Relaxed structures from a DFT study of CH3N adsorbed on Si-terminated tetragonal MoSi2(112)

They can include metastable forms and reference structures, such as a clean host or a free molecule. Learned potentials proposed many of the starting structures, and made any amorphous part.

A slab (CH3Mo24NSi60), relaxed in rev-vdW-DF2 with the first 48 atoms held:
89
Lattice="12.8556 0 0 -3.222 9.6417 0 0 0 25" pbc="T T F"
Si 3.178 3.18 6
Si 9.606 3.18 6
Si -0.039 6.394 6
Si 6.389 6.394 6
Si 3.172 9.608 6
Si 9.6 9.608 6
Si 5.609 2.397 6.673
Si 12.036 2.397 6.673
Si 2.392 5.611 6.673
Si 8.82 5.611 6.673
Si -0.825 8.825 6.673
Si 5.603 8.825 6.673
Mo 1.581 1.583 7.321
Mo 8.009 1.583 7.321
Mo 4.793 4.797 7.321
Mo 11.22 4.797 7.321
Mo 1.576 8.011 7.321
Mo 8.004 8.011 7.321
Si 3.982 0.769 7.968
Si 10.41 0.769 7.968
Si 0.765 3.983 7.968
Si 7.193 3.983 7.968
Si 3.977 7.197 7.968
Si 10.404 7.197 7.968
Si 3.196 3.199 8.641
Si 9.624 3.199 8.641
Si -0.02 6.413 8.641
Si 6.407 6.413 8.641
Si 3.191 9.627 8.641
Si 9.619 9.627 8.641
Mo 5.597 2.385 9.289
Mo 12.024 2.385 9.289
Mo 2.38 5.599 9.289
Mo 8.808 5.599 9.289
Mo -0.836 8.813 9.289
Mo 5.591 8.813 9.289
Si 1.57 1.571 9.937
Si 7.997 1.571 9.937
Si 4.781 4.785 9.937
Si 11.209 4.785 9.937
Si 1.564 7.999 9.937
Si 7.992 7.999 9.937
Si 4 0.787 10.609
Si 10.428 0.787 10.609
Si 0.784 4.001 10.609
Si 7.212 4.001 10.609
Si 3.995 7.215 10.609
Si 10.423 7.215 10.609
Mo 3.19 3.199 11.279
Mo 9.62 3.191 11.267
Mo -0.02 6.406 11.287
Mo 6.396 6.401 11.26
Mo 3.179 9.619 11.271
Mo 9.61 9.617 11.259
Si 12.046 2.396 11.845
Si 5.615 2.397 11.853
Si 2.385 5.617 11.891
Si 8.83 5.606 11.858
Si -0.827 8.838 11.867
Si 5.606 8.829 11.851
Si 4.825 4.798 12.646
Si 1.574 1.604 12.681
Si 8.017 1.588 12.733
Si 11.216 4.794 12.737
Si 7.988 8.006 12.73
Si 1.593 8.054 12.72
Mo 4.008 0.838 13.161
Mo 10.452 0.796 13.166
Mo 0.809 3.997 13.177
Mo 7.234 4.027 13.176
Mo 4.012 7.231 13.172
Mo 10.428 7.23 13.167
Si -0.088 6.642 13.839
Si 9.606 9.633 13.848
Si 3.191 3.187 13.891
Si 9.613 3.219 13.863
Si 6.371 6.408 13.857
Si 3.192 9.633 13.87
Si 5.664 2.438 14.336
Si 12.012 2.455 14.333
Si 5.649 8.871 14.338
Si 2.653 5.511 14.401
Si 8.765 5.76 14.361
Si -0.902 9.036 14.389
N 0.869 5.51 14.857
C 0.434 5.223 16.241
H -0.639 4.979 16.258
H 0.994 4.36 16.633
H 0.615 6.097 16.889

A slab (CH3Mo24NSi60), relaxed in rev-vdW-DF2 with the first 48 atoms held:
89
Lattice="12.8556 0 0 -3.222 9.6417 0 0 0 25" pbc="T T F"
Si 3.178 3.18 6
Si 9.606 3.18 6
Si -0.039 6.394 6
Si 6.389 6.394 6
Si 3.172 9.608 6
Si 9.6 9.608 6
Si 5.609 2.397 6.673
Si 12.036 2.397 6.673
Si 2.392 5.611 6.673
Si 8.82 5.611 6.673
Si -0.825 8.825 6.673
Si 5.603 8.825 6.673
Mo 1.581 1.583 7.321
Mo 8.009 1.583 7.321
Mo 4.793 4.797 7.321
Mo 11.22 4.797 7.321
Mo 1.576 8.011 7.321
Mo 8.004 8.011 7.321
Si 3.982 0.769 7.968
Si 10.41 0.769 7.968
Si 0.765 3.983 7.968
Si 7.193 3.983 7.968
Si 3.977 7.197 7.968
Si 10.404 7.197 7.968
Si 3.196 3.199 8.641
Si 9.624 3.199 8.641
Si -0.02 6.413 8.641
Si 6.407 6.413 8.641
Si 3.191 9.627 8.641
Si 9.619 9.627 8.641
Mo 5.597 2.385 9.289
Mo 12.024 2.385 9.289
Mo 2.38 5.599 9.289
Mo 8.808 5.599 9.289
Mo -0.836 8.813 9.289
Mo 5.591 8.813 9.289
Si 1.57 1.571 9.937
Si 7.997 1.571 9.937
Si 4.781 4.785 9.937
Si 11.209 4.785 9.937
Si 1.564 7.999 9.937
Si 7.992 7.999 9.937
Si 4 0.787 10.609
Si 10.428 0.787 10.609
Si 0.784 4.001 10.609
Si 7.212 4.001 10.609
Si 3.995 7.215 10.609
Si 10.423 7.215 10.609
Mo 3.188 3.188 11.276
Mo 9.609 3.191 11.258
Mo -0.022 6.42 11.306
Mo 6.396 6.399 11.265
Mo 3.182 9.623 11.256
Mo 9.604 9.612 11.268
Si 5.617 2.393 11.849
Si 5.612 8.823 11.847
Si 12.032 2.383 11.851
Si 2.382 5.617 11.866
Si 8.821 5.61 11.852
Si -0.815 8.806 11.855
Si 1.607 8.067 12.597
Si 1.552 1.595 12.707
Si 7.988 1.591 12.734
Si 4.782 4.8 12.718
Si 11.178 4.784 12.659
Si 7.988 8.013 12.725
Mo 0.798 4.016 13.146
Mo 4.016 0.813 13.169
Mo 10.441 0.807 13.175
Mo 7.23 4.024 13.174
Mo -2.39 7.231 13.195
Mo 4.015 7.231 13.169
Si 12.742 0.021 13.867
Si 3.14 3.215 13.878
Si 9.559 3.222 13.865
Si 6.34 6.428 13.864
Si 3.112 9.618 13.86
Si -0.197 6.217 14.035
Si 5.512 2.616 14.322
Si 11.906 2.676 14.327
Si 8.701 5.863 14.333
Si 5.477 9.051 14.313
Si -1.026 9.164 14.288
Si 2.334 5.767 14.373
N 1.002 6.479 15.324
H 1.81 8.319 16.044
C 1.124 7.504 16.349
H 0.141 7.956 16.559
H 1.505 7.055 17.28
